Relaxed point defects in K3TmV2O8 (P-3m1)

Each is one defect in a periodic cell, named by the atoms that it adds and removes. Nearby atoms may have rearranged, and its site needn't be the most stable one. Unless it was free, the lattice is the bulk crystal's, which may come from another functional.

One Tm vacancy (K12O32Tm3V8, charge -3), relaxed in r2SCAN:
55
Lattice="-5.8718 0 7.4898 -5.8718 0 -7.4898 0 -10.1703 0" pbc="T T T"
O -5.863 -3.893 -7.463
K -5.869 -0.064 -7.403
V -5.872 -3.589 -5.817
O -5.871 -1.947 -5.441
O -7.301 -4.279 -5.063
O -4.447 -4.279 -5.055
K -5.873 -7.079 -4.956
Tm -2.937 -5.087 -3.743
K -8.517 -8.624 -2.567
K -3.244 -8.632 -2.564
K -5.876 -3.094 -2.534
O -7.3 -5.889 -2.431
O -4.445 -5.898 -2.429
O -8.871 -3.333 -2.443
O -2.88 -3.335 -2.438
O -5.88 -8.225 -2.051
O -7.503 -0.947 -2.052
O -4.256 -0.954 -2.033
V -5.876 -6.584 -1.673
V -8.928 -1.754 -1.668
V -2.823 -1.755 -1.666
K -5.881 -10.106 -0.087
O -8.478 -8.279 0.014
O -3.284 -8.268 0.015
O -5.877 -6.282 -0.027
K -8.808 -5.077 0.002
K -2.937 -5.094 -0.001
O -9.14 -1.902 -0.014
O -2.585 -1.9 -0.015
O -5.877 -3.239 0.119
V -8.694 -8.418 1.668
V -3.054 -8.419 1.666
V -5.873 -3.359 1.776
O -1.622 -9.221 2.036
O -10.119 -9.224 2.053
O -7.371 -9.309 2.405
O -4.365 -9.318 2.413
O -8.749 -6.836 2.437
O -2.996 -6.84 2.442
O -7.27 -4.197 2.4
O -4.476 -4.2 2.394
K -5.874 -6.766 2.469
O -5.872 -1.777 2.48
K -9.106 -1.547 2.567
K -2.634 -1.543 2.564
Tm -2.938 -5.085 3.743
Tm -5.874 -0.002 3.744
O -5.872 -8.395 5.008
K -5.874 -3.406 5.021
O -7.27 -5.975 5.094
O -4.476 -5.974 5.092
O -7.386 -0.856 5.072
O -4.379 -0.861 5.089
V -5.873 -6.814 5.714
O -5.874 -6.937 7.37

One V vacancy (K12O32Tm4V7, charge -5), loosely relaxed in r2SCAN:
55
Lattice="-5.8718 0 7.4898 -5.8718 0 -7.4898 0 -10.1703 0" pbc="T T T"
O -5.88 -3.811 -7.39
V -5.874 -3.416 -5.778
O -5.876 -1.695 -5.587
O -7.439 -9.318 -5.17
O -4.321 -9.315 -5.187
O -7.296 -4.023 -4.977
O -4.447 -4.023 -4.985
K -5.875 -6.78 -4.421
Tm -5.874 -0.082 -3.864
Tm -8.812 -5.068 -3.691
Tm -2.935 -5.067 -3.694
O -7.468 -1.105 -2.759
O -4.272 -1.096 -2.761
O -5.879 -8.759 -2.628
O -7.435 -5.79 -2.544
O -4.311 -5.778 -2.549
O -9.115 -3.249 -2.464
O -2.63 -3.246 -2.476
K -8.388 -8.232 -2.389
K -3.377 -8.218 -2.377
K -5.875 -3.713 -2.41
V -8.838 -1.661 -1.874
V -2.903 -1.659 -1.878
O -8.59 -1.623 -0.229
O -3.147 -1.628 -0.233
K -5.872 -9.404 -0.07
K -0.028 -9.806 -0.02
K -7.908 -5.644 -0.032
K -3.762 -5.605 -0.039
O -8.765 -8.459 0.131
O -2.943 -8.472 0.128
O -5.87 -3.262 0.122
O -5.819 -6.984 0.471
V -8.764 -8.48 1.796
V -2.985 -8.475 1.793
V -5.871 -3.346 1.781
O -7.262 -4.186 2.345
O -4.476 -4.175 2.346
K -8.803 -1.724 2.304
K -2.945 -1.722 2.306
O -7.434 -9.393 2.46
O -4.318 -9.392 2.454
O -8.766 -6.889 2.485
O -2.969 -6.885 2.483
O -5.876 -1.778 2.581
K -5.87 -6.698 2.777
Tm -5.871 -10.122 3.782
O -5.875 -8.354 5.055
K -5.872 -3.419 5.094
O -7.252 -5.93 5.194
O -4.502 -5.931 5.186
O -7.362 -0.73 5.192
O -4.377 -0.729 5.19
V -5.875 -6.778 5.813
O -5.869 -6.997 7.465

One V vacancy (K12O32Tm4V7, charge -4, atomic moments summing to 0.8 μB), relaxed in r2SCAN:
55
Lattice="-5.8718 0 7.4898 -5.8718 0 -7.4898 0 -10.1703 0" pbc="T T T"
O -5.881 -3.819 -7.372
V -5.874 -3.426 -5.757
O -5.873 -1.707 -5.579
O -4.318 -9.303 -5.162
O -7.44 -9.305 -5.139
O -7.299 -4.04 -4.964
O -4.446 -4.043 -4.97
K -5.871 -6.816 -4.359
Tm -5.869 -0.106 -3.844
Tm -8.802 -5.065 -3.667
Tm -2.943 -5.064 -3.667
O -7.458 -1.176 -2.787
O -4.266 -1.157 -2.79
O -5.873 -8.815 -2.538
O -7.467 -5.856 -2.486
O -4.277 -5.847 -2.48
K -8.434 -8.294 -2.396
K -3.316 -8.286 -2.39
K -5.875 -3.78 -2.357
O -9.089 -3.312 -2.325
O -2.652 -3.309 -2.333
V -8.818 -1.679 -1.864
V -2.915 -1.677 -1.862
O -8.556 -1.51 -0.229
O -3.182 -1.522 -0.226
K -8.308 -5.453 -0.051
K -0.023 -9.829 -0.023
K -5.876 -9.542 -0.048
K -3.403 -5.432 -0.05
O -8.772 -8.408 0.133
O -2.939 -8.421 0.132
O -5.88 -3.208 0.125
O -5.849 -6.759 0.285
V -8.781 -8.462 1.795
V -2.965 -8.461 1.794
V -5.871 -3.349 1.776
O -7.256 -4.21 2.332
O -4.476 -4.199 2.323
K -8.805 -1.727 2.297
K -2.941 -1.724 2.302
O -7.388 -9.318 2.408
O -4.369 -9.31 2.395
O -8.744 -6.868 2.463
O -3.001 -6.864 2.455
O -5.874 -1.784 2.577
K -5.871 -6.719 2.661
Tm -5.871 -10.141 3.771
O -5.875 -8.37 5.023
K -5.871 -3.417 5.097
O -7.373 -0.768 5.15
O -4.352 -0.763 5.134
O -7.241 -5.953 5.162
O -4.508 -5.953 5.154
V -5.873 -6.8 5.787
O -5.868 -6.995 7.444

One interstitial O atom (K12O33Tm4V8, charge -2), loosely relaxed in r2SCAN:
57
Lattice="-5.8718 0 7.4898 -5.8718 0 -7.4898 0 -10.1703 0" pbc="T T T"
V -5.881 -3.323 -5.676
K -5.71 -6.951 -5.365
O -4.387 -4.086 -5.248
O -7.216 -4.232 -5.011
O -7.383 -9.271 -4.884
O -5.9 -1.756 -4.929
O -4.204 -9.294 -4.71
Tm -8.766 -5.152 -3.741
Tm -5.735 -10.091 -3.647
O -4.562 -6.006 -2.888
K -2.902 -8.488 -2.478
O -8.771 -3.329 -2.493
K -5.857 -3.393 -2.408
O -2.912 -3.43 -2.429
O -7.3 -5.995 -2.326
O -4.329 -1.004 -2.284
O -7.364 -0.896 -2.282
O -5.774 -8.418 -2.188
K -8.762 -8.5 -1.926
V -5.769 -6.715 -1.863
V -8.79 -1.729 -1.768
V -2.907 -1.823 -1.732
O -5.315 -6.299 -0.32
O -0.438 -6.34 -0.322
K -8.781 -4.886 -0.051
O -8.844 -1.891 -0.112
O -2.889 -1.89 -0.069
K -2.881 -4.948 0.047
K -0.143 -0.154 0.071
K -5.676 -0.106 0.082
O -5.707 -3.152 0.164
O -0.143 -3.165 0.166
O -2.857 -8.717 0.252
O -10.009 -8.491 0.379
O -7.467 -8.307 0.378
V -8.741 -8.385 1.526
V -5.798 -3.326 1.813
V -2.907 -8.514 1.904
K -5.935 -6.878 2.134
O -8.799 -6.735 2.177
O -7.272 -4.113 2.27
O -2.918 -6.831 2.355
O -4.334 -9.276 2.533
O -4.436 -4.219 2.45
K -2.905 -1.657 2.529
K -8.798 -1.53 2.456
O -5.782 -1.762 2.558
O -7.482 -9.337 2.691
Tm -8.789 -5.088 3.532
Tm -5.944 -10.1 3.814
O -7.163 -6.02 4.628
O -4.402 -5.975 5.126
K -5.833 -3.393 5.075
O -4.313 -0.895 5.125
O -7.366 -0.999 5.172
O -5.884 -8.42 5.253
V -5.912 -6.72 5.601

One interstitial O atom (K12O33Tm4V8, charge -1, atomic moments summing to 0.9 μB), relaxed in r2SCAN:
57
Lattice="-5.8718 0 7.4898 -5.8718 0 -7.4898 0 -10.1703 0" pbc="T T T"
V -5.877 -3.322 -5.683
K -5.72 -6.901 -5.36
O -4.384 -4.084 -5.239
O -7.216 -4.223 -5.022
O -5.906 -1.741 -4.957
O -7.391 -9.254 -4.896
O -4.213 -9.256 -4.783
Tm -8.764 -5.144 -3.754
Tm -5.813 -10.118 -3.649
O -4.537 -6.043 -2.912
O -8.769 -3.329 -2.494
K -2.918 -8.472 -2.384
O -7.29 -6.005 -2.36
K -5.851 -3.418 -2.411
O -2.923 -3.437 -2.426
O -4.311 -0.974 -2.382
O -7.357 -0.895 -2.322
O -5.789 -8.44 -2.224
K -8.817 -8.517 -1.945
V -5.767 -6.732 -1.902
V -2.919 -1.815 -1.775
V -8.773 -1.736 -1.774
O -5.338 -6.34 -0.347
O -0.389 -6.325 -0.321
K -8.715 -4.823 -0.054
O -8.774 -1.908 -0.123
O -2.936 -1.832 -0.113
K -2.876 -4.935 0.043
K -5.608 -0.124 0.044
K -0.297 -0.226 0.058
O -5.713 -3.158 0.168
O -0.138 -3.169 0.16
O -2.915 -8.743 0.262
O -7.554 -8.391 0.336
O -10.064 -8.727 0.628
V -8.616 -8.393 1.646
V -5.8 -3.283 1.82
V -2.924 -8.497 1.907
K -5.87 -6.794 2.141
O -8.729 -6.723 2.138
O -2.917 -6.807 2.314
O -7.268 -4.071 2.298
K -8.797 -1.542 2.43
O -4.443 -4.173 2.471
O -5.793 -1.694 2.524
K -2.909 -1.667 2.5
O -4.348 -9.226 2.583
O -7.493 -9.233 2.806
Tm -8.776 -5.069 3.544
Tm -5.894 -10.107 3.875
O -7.176 -6.057 4.628
O -4.396 -6.01 5.097
K -5.829 -3.415 5.078
O -7.361 -1.015 5.146
O -4.313 -0.896 5.153
O -5.858 -8.445 5.329
V -5.907 -6.728 5.599

One interstitial K atom (K13O32Tm4V8, charge +1), loosely relaxed in r2SCAN:
57
Lattice="-5.8718 0 7.4898 -5.8718 0 -7.4898 0 -10.1703 0" pbc="T T T"
O -5.931 -3.212 -7.246
V -5.914 -3.445 -5.603
O -4.498 -9.333 -5.312
K -5.951 -6.805 -5.114
O -7.357 -4.291 -5.145
O -4.519 -4.315 -5.047
O -7.616 -9.398 -4.792
O -5.956 -1.88 -4.833
Tm -5.842 -10.145 -3.714
Tm -8.812 -5.084 -3.728
Tm -2.932 -5.085 -3.71
O -2.843 -3.203 -2.621
O -4.173 -0.735 -2.568
O -5.736 -8.314 -2.518
O -7.213 -5.923 -2.471
O -8.709 -3.268 -2.472
K -8.587 -8.35 -2.39
K -2.874 -8.386 -2.268
O -4.393 -5.825 -2.261
K -5.829 -3.361 -2.35
O -7.217 -0.852 -2.243
V -2.904 -1.659 -1.857
V -8.709 -1.644 -1.853
V -5.808 -6.718 -1.811
K -10.636 -9.521 -0.461
O -5.908 -6.795 -0.163
O -3.202 -1.872 -0.225
O -8.959 -1.551 -0.215
K -8.686 -5.296 0.029
K -3.069 -4.88 0.029
K -5.872 -0.092 0.045
O -5.872 -3.302 0.21
O -2.78 -8.627 0.275
O -8.532 -8.303 0.309
K -1.093 -0.642 0.524
V -8.841 -8.515 1.938
V -3.043 -8.535 1.91
V -5.948 -3.445 1.857
O -4.533 -9.334 2.297
O -7.354 -4.349 2.314
K -8.88 -1.787 2.338
K -5.918 -6.821 2.393
O -3.046 -6.909 2.523
O -4.533 -4.247 2.486
K -3.148 -1.819 2.457
O -7.582 -9.453 2.648
O -6.01 -1.865 2.598
O -8.896 -6.97 2.7
Tm -5.903 -0.025 3.783
O -5.785 -8.286 4.888
O -4.132 -0.771 4.859
O -7.227 -5.854 5.132
O -4.388 -5.869 5.189
K -5.796 -3.365 5.169
O -7.253 -0.836 5.378
V -5.82 -6.723 5.661
O -5.777 -6.967 7.304

One interstitial Tm atom (K12O32Tm5V8, charge +3), loosely relaxed in r2SCAN:
57
Lattice="-5.8718 0 7.4898 -5.8718 0 -7.4898 0 -10.1703 0" pbc="T T T"
V -6.009 -3.312 -5.668
O -4.527 -9.36 -5.298
O -7.368 -4.269 -5.257
K -5.901 -6.726 -5.164
O -4.564 -4.062 -5.112
O -6.244 -1.728 -4.957
O -7.599 -9.66 -4.92
Tm -5.802 -10.125 -3.623
O -5.743 -8.302 -2.517
O -7.216 -5.921 -2.511
O -8.701 -3.281 -2.542
O -2.719 -3.156 -2.53
O -4.093 -0.771 -2.513
K -8.579 -8.365 -2.388
O -4.408 -5.772 -2.386
K -5.858 -3.36 -2.309
K -2.865 -8.293 -2.213
O -7.197 -0.866 -2.227
V -5.79 -6.675 -1.863
V -8.692 -1.672 -1.855
V -2.828 -1.643 -1.763
K -10.645 -9.516 -0.434
O -5.808 -6.663 -0.209
O -8.922 -1.637 -0.217
K -8.618 -5.348 -0.046
K -3.229 -4.911 0.012
O -2.995 -1.786 -0.048
O -2.561 -9.07 0.237
O -0.254 -2.752 0.21
K -6.123 -0.139 0.162
O -5.747 -3.144 0.272
O -8.479 -8.406 0.361
Tm -1.269 -0.744 0.595
V -2.987 -8.68 1.846
V -5.969 -3.438 1.887
V -8.859 -8.524 1.984
O -7.42 -4.327 2.185
O -4.498 -9.373 2.287
K -5.936 -6.853 2.347
K -8.863 -1.759 2.331
O -2.896 -7.045 2.383
O -4.595 -4.324 2.511
O -8.959 -6.932 2.646
K -3.318 -1.917 2.598
O -6.068 -1.909 2.749
O -7.626 -9.432 2.79
Tm -2.939 -5.127 3.713
Tm -8.788 -5.042 3.707
Tm -5.893 -0.021 3.842
O -5.758 -8.309 4.904
O -4.124 -0.762 4.907
O -7.197 -5.855 4.977
O -4.344 -5.923 5.141
K -5.723 -3.422 5.228
V -5.817 -6.716 5.601
O -7.169 -0.763 5.718
O -5.853 -6.883 7.252

One interstitial Tm atom (K12O32Tm5V8, charge +2, atomic moments summing to 0.9 μB), loosely relaxed in r2SCAN:
57
Lattice="-5.8718 0 7.4898 -5.8718 0 -7.4898 0 -10.1703 0" pbc="T T T"
V -6 -3.315 -5.676
O -4.498 -9.33 -5.286
O -7.361 -4.271 -5.239
K -5.904 -6.737 -5.144
O -4.554 -4.078 -5.118
O -6.222 -1.729 -4.983
O -7.601 -9.634 -4.934
Tm -5.807 -10.126 -3.654
O -2.692 -3.227 -2.553
O -4.136 -0.716 -2.567
O -5.78 -8.286 -2.542
O -7.23 -5.906 -2.488
O -8.692 -3.283 -2.533
K -8.595 -8.383 -2.39
O -4.421 -5.787 -2.381
K -5.836 -3.348 -2.34
K -2.883 -8.324 -2.225
O -7.197 -0.865 -2.231
V -5.808 -6.681 -1.851
V -8.681 -1.678 -1.84
V -2.875 -1.661 -1.833
K -10.648 -9.541 -0.4
O -5.824 -6.701 -0.197
O -8.898 -1.653 -0.199
K -8.634 -5.34 -0.037
K -3.192 -4.766 -0.031
O -3.04 -1.801 -0.013
K -5.968 -0.189 0.13
O -2.652 -9.026 0.241
O -0.244 -2.819 0.193
O -8.466 -8.407 0.349
O -5.799 -3.17 0.25
Tm -1.361 -0.777 0.472
V -3.01 -8.67 1.867
V -5.97 -3.438 1.876
V -8.833 -8.514 1.977
O -7.403 -4.344 2.2
O -4.504 -9.372 2.348
O -2.917 -7.029 2.42
K -5.924 -6.86 2.365
K -8.868 -1.748 2.351
O -4.581 -4.311 2.487
O -8.932 -6.92 2.631
K -3.306 -1.89 2.606
O -6.064 -1.907 2.732
O -7.597 -9.416 2.786
Tm -2.938 -5.125 3.703
Tm -8.788 -5.031 3.727
Tm -5.938 -0.053 3.922
O -5.726 -8.305 4.924
O -4.116 -0.773 4.928
O -7.203 -5.889 5.005
O -4.356 -5.898 5.136
K -5.751 -3.414 5.205
V -5.805 -6.718 5.624
O -7.115 -0.715 5.762
O -5.805 -6.873 7.28

O in place of one K atom (K11O33Tm4V8, charge +1), loosely relaxed in r2SCAN:
56
Lattice="-5.8718 0 7.4898 -5.8718 0 -7.4898 0 -10.1703 0" pbc="T T T"
O -5.963 -3.628 -7.239
V -5.897 -3.436 -5.59
O -5.887 -1.742 -5.165
O -4.269 -9.383 -5.064
O -7.526 -9.322 -4.937
O -7.326 -4.121 -4.864
O -4.438 -4.118 -4.939
Tm -5.812 0.001 -3.784
Tm -3.002 -5.083 -3.684
Tm -8.725 -5.066 -3.552
O -5.815 -8.423 -2.477
O -7.322 -0.948 -2.458
O -4.303 -0.896 -2.47
K -2.971 -8.477 -2.434
K -8.675 -8.498 -2.301
O -4.382 -5.943 -2.258
K -5.845 -3.387 -2.306
O -2.843 -3.307 -2.342
O -7.259 -5.965 -2.233
O -8.824 -3.34 -2.221
V -8.802 -1.637 -1.872
V -2.85 -1.635 -1.871
V -5.808 -6.826 -1.786
O -2.77 -1.48 -0.22
O -8.938 -1.349 -0.241
K -6.034 -10.12 -0.107
O -5.768 -7.049 -0.143
O -0.165 -7.408 -0.02
K -11.526 -0.188 -0.005
K -3.063 -4.708 0.069
O -8.997 -8.164 0.191
O -2.492 -7.883 0.172
K -8.711 -5.218 0.155
O -5.718 -3.689 0.263
O -1.398 -6.942 0.552
V -8.831 -8.428 1.823
V -2.899 -8.381 1.919
V -5.841 -3.465 1.903
O -4.319 -9.293 2.042
O -7.354 -9.287 2.223
O -5.857 -1.766 2.289
K -8.792 -1.719 2.321
K -2.911 -1.697 2.347
K -5.921 -6.749 2.372
O -7.283 -4.215 2.515
O -8.711 -6.901 2.643
O -4.473 -4.218 2.677
O -3.146 -6.978 2.833
Tm -5.864 -0.017 3.545
O -5.744 -8.3 4.789
O -4.26 -0.847 4.802
O -7.346 -0.823 4.899
O -7.183 -5.987 5.149
K -5.838 -3.387 5.176
O -4.448 -5.957 5.397
V -5.847 -6.859 5.685

O in place of one K atom (K11O33Tm4V8, charge -1), loosely relaxed in r2SCAN:
56
Lattice="-5.8718 0 7.4898 -5.8718 0 -7.4898 0 -10.1703 0" pbc="T T T"
K -5.871 -9.89 -7.433
O -5.894 -3.523 -7.31
V -5.842 -3.385 -5.651
O -5.775 -1.728 -5.128
O -7.488 -9.544 -5.024
O -4.251 -9.355 -4.995
O -7.286 -4.05 -4.959
O -4.418 -4.149 -5.027
O -7.932 -7.019 -4.741
Tm -5.844 -10.16 -3.756
Tm -8.704 -5.126 -3.713
Tm -2.97 -5.1 -3.733
O -5.92 -8.376 -2.516
O -2.92 -3.274 -2.489
K -8.76 -8.511 -2.388
K -2.961 -8.431 -2.392
O -8.802 -3.35 -2.376
O -7.33 -0.939 -2.405
O -4.423 -5.943 -2.325
K -5.856 -3.413 -2.339
O -4.344 -0.843 -2.347
O -7.279 -5.882 -2.181
V -5.853 -6.793 -1.789
V -8.78 -1.706 -1.825
V -2.902 -1.668 -1.828
O -5.782 -7.058 -0.151
O -2.817 -1.775 -0.176
O -8.828 -1.63 -0.172
K -5.903 -10.032 -0.022
K -2.673 -4.796 -0.036
K -9.144 -5.305 0.062
O -2.715 -8.675 0.177
O -8.904 -8.402 0.173
O -5.666 -3.503 0.218
V -8.798 -8.465 1.831
V -2.838 -8.496 1.813
V -5.836 -3.384 1.863
O -3.282 -6.563 1.985
O -7.338 -9.275 2.336
O -4.315 -9.165 2.427
K -5.927 -6.727 2.384
O -7.27 -4.192 2.441
K -8.785 -1.714 2.389
O -5.893 -1.708 2.363
K -2.935 -1.723 2.404
O -8.725 -6.865 2.495
O -4.468 -4.094 2.648
Tm -5.853 -10.151 3.706
O -5.934 -8.423 5.045
O -4.411 -6.061 4.993
O -4.285 -0.874 4.968
O -7.385 -0.845 5.007
O -7.248 -5.905 5.075
K -5.832 -3.368 5.093
V -5.855 -6.788 5.647
O -5.792 -6.792 7.294

O in place of one K atom (K11O33Tm4V8, charge -3), loosely relaxed in r2SCAN:
56
Lattice="-5.8718 0 7.4898 -5.8718 0 -7.4898 0 -10.1703 0" pbc="T T T"
V -5.855 -3.352 -5.783
O -7.369 -4.11 -5.438
O -4.383 -4.17 -5.346
O -7.364 -9.471 -5.229
O -4.193 -9.492 -5.008
O -5.835 -1.83 -4.914
Tm -5.869 -10.098 -3.777
Tm -8.275 -5.228 -3.664
Tm -3.285 -5.186 -3.73
O -6.111 -5.306 -3.312
O -5.927 -8.361 -2.568
K -8.904 -8.576 -2.454
K -2.93 -8.494 -2.453
O -3.104 -3.297 -2.487
O -7.461 -0.82 -2.501
O -8.67 -3.35 -2.443
O -4.38 -0.786 -2.316
O -4.152 -6.268 -2.193
K -5.871 -3.071 -2.18
V -5.954 -6.676 -1.974
O -7.76 -6.406 -1.969
V -8.817 -1.717 -1.883
V -2.946 -1.674 -1.882
O -5.815 -6.771 -0.274
O -8.826 -1.613 -0.227
O -2.739 -1.623 -0.237
K -5.731 -9.613 -0.095
K -9.169 -5.482 0.004
K -3.082 -5.372 0.05
K -11.649 -0.165 -0.031
O -9.005 -8.509 0.125
O -2.973 -8.433 0.122
O -11.648 -2.988 0.075
O -5.726 -3.658 0.255
V -8.814 -8.529 1.771
V -2.852 -8.51 1.777
V -5.811 -3.486 1.906
O -7.291 -9.265 2.222
K -5.856 -6.696 2.342
K -8.745 -1.836 2.326
O -5.813 -1.779 2.346
K -2.932 -1.804 2.336
O -4.287 -9.294 2.404
O -8.813 -6.922 2.409
O -2.819 -6.929 2.455
O -7.257 -4.21 2.555
O -4.415 -4.225 2.597
Tm -5.867 -0.019 3.628
O -7.459 -0.928 4.82
O -7.3 -5.981 4.879
O -4.516 -6.019 4.88
O -5.92 -8.483 5.008
K -5.873 -3.536 5.038
O -4.398 -0.994 4.962
V -5.909 -6.784 5.537
O -5.882 -6.63 7.192

O in place of one K atom (K11O33Tm4V8, charge -2, atomic moments summing to 0.9 μB), loosely relaxed in r2SCAN:
56
Lattice="-5.8718 0 7.4898 -5.8718 0 -7.4898 0 -10.1703 0" pbc="T T T"
V -5.891 -3.388 -5.731
O -7.431 -4.093 -5.381
O -7.348 -9.404 -5.211
O -4.489 -4.225 -5.121
O -4.188 -9.459 -5.009
O -5.865 -1.816 -4.962
Tm -5.86 -10.117 -3.799
Tm -3.056 -5.151 -3.768
Tm -8.54 -5.184 -3.71
O -6.428 -5.431 -3.226
K -8.859 -8.557 -2.463
K -2.933 -8.482 -2.471
O -5.918 -8.388 -2.516
O -3.016 -3.307 -2.477
O -7.439 -0.832 -2.511
O -8.728 -3.332 -2.447
O -4.239 -6.164 -2.321
K -5.844 -3.148 -2.276
O -4.374 -0.821 -2.348
V -5.892 -6.739 -1.93
O -7.728 -6.297 -1.932
V -8.811 -1.699 -1.881
V -2.924 -1.672 -1.888
O -5.758 -6.856 -0.258
O -8.809 -1.612 -0.225
O -2.711 -1.606 -0.245
K -5.747 -9.77 -0.082
K -9.238 -5.364 0.047
K -3.002 -5.366 -0.001
K -11.653 -0.139 -0.037
O -8.974 -8.484 0.113
O -2.961 -8.424 0.107
O -11.579 -3.164 0.115
O -5.662 -3.639 0.205
V -8.795 -8.516 1.761
V -2.861 -8.497 1.764
V -5.808 -3.467 1.847
O -7.287 -9.274 2.217
K -5.839 -6.736 2.34
K -8.775 -1.805 2.325
O -5.824 -1.777 2.311
K -2.932 -1.748 2.326
O -4.271 -9.327 2.382
O -8.74 -6.908 2.403
O -2.915 -6.909 2.437
O -7.268 -4.208 2.466
O -4.447 -4.22 2.597
Tm -5.856 -0.018 3.619
O -7.449 -0.906 4.816
O -4.497 -6.005 4.912
O -5.904 -8.47 4.997
O -7.27 -5.97 4.954
K -5.86 -3.474 5.043
O -4.388 -0.956 4.973
V -5.876 -6.804 5.575
O -5.849 -6.698 7.227

O in place of one V atom (K12O33Tm4V7, charge +1), loosely relaxed in r2SCAN:
56
Lattice="-5.8718 0 7.4898 -5.8718 0 -7.4898 0 -10.1703 0" pbc="T T T"
O -5.889 -3.51 -7.297
V -5.869 -3.39 -5.647
O -5.861 -1.725 -5.1
O -7.398 -9.282 -5.008
O -4.348 -9.279 -4.999
K -5.881 -6.804 -5.042
O -7.268 -4.177 -4.988
O -4.461 -4.183 -5.015
Tm -5.877 -0.051 -3.776
O -4.7 -6.099 -2.493
K -8.781 -8.464 -2.351
O -5.897 -8.217 -2.407
O -7.144 -6.085 -2.424
K -5.894 -3.475 -2.351
O -8.791 -3.354 -2.403
O -3.003 -3.353 -2.415
O -7.393 -0.879 -2.425
O -4.381 -0.865 -2.4
K -2.987 -8.464 -2.349
O -5.864 -6.78 -1.906
V -8.794 -1.713 -1.79
V -2.976 -1.713 -1.8
O -5.823 -6.748 -0.59
O -8.755 -1.711 -0.137
O -2.973 -1.724 -0.147
K -0.023 -10.046 0.017
K -9.057 -5.068 0.015
K -2.702 -5.004 0.029
K -5.891 -0.233 0.043
O -8.835 -8.463 0.204
O -2.919 -8.481 0.204
O -5.889 -3.304 0.201
V -5.865 -3.386 1.847
V -8.81 -8.478 1.855
V -2.937 -8.479 1.856
K -5.865 -6.817 2.159
O -7.389 -9.296 2.441
O -4.437 -4.226 2.409
K -8.805 -1.666 2.427
K -2.939 -1.664 2.427
O -4.356 -9.288 2.458
O -8.796 -6.843 2.464
O -2.939 -6.84 2.452
O -7.273 -4.235 2.453
O -5.862 -1.789 2.505
Tm -8.766 -5.07 3.711
Tm -2.977 -5.075 3.715
Tm -5.878 -10.155 3.793
O -4.472 -5.956 5.038
O -5.896 -8.394 5.079
O -7.337 -5.959 5.093
K -5.882 -3.354 5.11
O -7.433 -0.912 5.068
O -4.344 -0.903 5.103
V -5.892 -6.76 5.663
O -5.857 -6.752 7.319

O in place of one V atom (K12O33Tm4V7, charge -1), loosely relaxed in r2SCAN:
56
Lattice="-5.8718 0 7.4898 -5.8718 0 -7.4898 0 -10.1703 0" pbc="T T T"
O -5.855 -3.575 -7.366
V -5.874 -3.41 -5.712
O -5.877 -1.745 -5.237
O -4.327 -9.315 -5.061
O -7.301 -4.16 -5.054
O -7.43 -9.306 -5.024
O -4.466 -4.172 -5.017
K -5.878 -6.812 -4.766
Tm -8.815 -5.087 -3.727
Tm -2.929 -5.095 -3.729
Tm -5.866 -0.035 -3.727
O -8.985 -3.288 -2.468
O -7.407 -1.008 -2.495
O -4.328 -1.034 -2.51
O -5.828 -8.652 -2.407
K -8.589 -8.359 -2.366
K -3.097 -8.409 -2.365
O -4.344 -5.876 -2.372
O -7.406 -5.827 -2.415
K -5.881 -3.547 -2.373
O -2.772 -3.328 -2.434
O -5.809 -6.711 -1.765
V -8.845 -1.688 -1.822
V -2.899 -1.712 -1.818
O -5.801 -6.672 -0.521
O -8.775 -1.714 -0.163
O -2.978 -1.706 -0.159
K -5.862 -0.2 -0.052
K -0.024 -9.963 0.011
K -8.98 -5.055 -0.022
K -2.761 -5.082 0.003
O -2.875 -8.478 0.174
O -8.846 -8.448 0.167
O -5.896 -3.181 0.171
V -8.808 -8.488 1.821
V -2.943 -8.491 1.827
V -5.885 -3.374 1.815
K -5.871 -6.788 2.264
O -7.293 -4.253 2.349
O -4.476 -4.249 2.33
O -7.373 -9.304 2.38
O -4.385 -9.303 2.373
O -2.975 -6.862 2.432
K -8.822 -1.704 2.404
K -2.929 -1.704 2.411
O -8.784 -6.867 2.451
O -5.878 -1.806 2.573
Tm -5.872 -10.127 3.771
O -5.881 -8.376 5.058
O -7.269 -5.953 5.091
O -4.495 -5.945 5.082
K -5.871 -3.363 5.069
O -7.394 -0.809 5.105
O -4.347 -0.776 5.108
V -5.876 -6.77 5.722
O -5.87 -6.813 7.39

K in place of one O atom (K13O31Tm4V8, charge +1), loosely relaxed in r2SCAN:
56
Lattice="-5.8718 0 7.4898 -5.8718 0 -7.4898 0 -10.1703 0" pbc="T T T"
V -6.011 -3.287 -5.623
K -5.96 -6.851 -5.414
O -4.424 -9.288 -5.192
O -4.605 -4.155 -5.054
O -7.426 -4.125 -5.112
O -6.001 -1.7 -4.956
O -7.478 -9.192 -4.705
Tm -8.777 -5.146 -3.773
Tm -5.827 -10.132 -3.646
O -7.167 -6.054 -2.597
O -4.215 -0.948 -2.551
O -2.824 -3.38 -2.523
O -8.73 -3.417 -2.402
K -5.807 -3.405 -2.383
K -8.777 -8.583 -2.271
V -5.663 -6.876 -2.267
O -4.186 -5.98 -2.256
O -7.283 -0.974 -2.277
K -2.816 -8.54 -2.225
O -5.66 -8.594 -2.12
V -8.754 -1.773 -1.819
V -2.882 -1.785 -1.831
K -9.794 -4.55 -0.151
O -3.091 -1.88 -0.187
O -8.969 -1.826 -0.171
K -2.85 -4.84 -0.038
K -0.041 -0.25 0.04
K -5.661 -0.208 -0.005
K -7.364 -5.954 0.106
O -5.72 -3.617 0.189
O -0.162 -3.154 0.201
O -2.735 -8.84 0.298
O -8.386 -8.608 0.266
V -5.907 -3.413 1.832
V -8.802 -8.498 1.876
V -2.937 -8.515 1.908
O -8.93 -6.795 2.217
O -3 -6.803 2.238
O -7.377 -4.225 2.271
K -8.835 -1.676 2.398
O -5.969 -1.749 2.375
K -2.999 -1.661 2.397
O -4.425 -9.233 2.476
K -5.737 -6.864 2.454
O -4.596 -4.207 2.64
O -7.5 -9.175 2.802
Tm -8.856 -5.127 3.645
Tm -5.87 -0.033 3.825
O -7.135 -6.1 4.617
O -4.233 -0.965 4.93
O -4.361 -6.108 5.043
K -5.912 -3.414 5.035
O -7.278 -0.977 5.212
O -5.802 -8.509 5.294
V -5.872 -6.792 5.57
O -6.105 -6.319 7.146
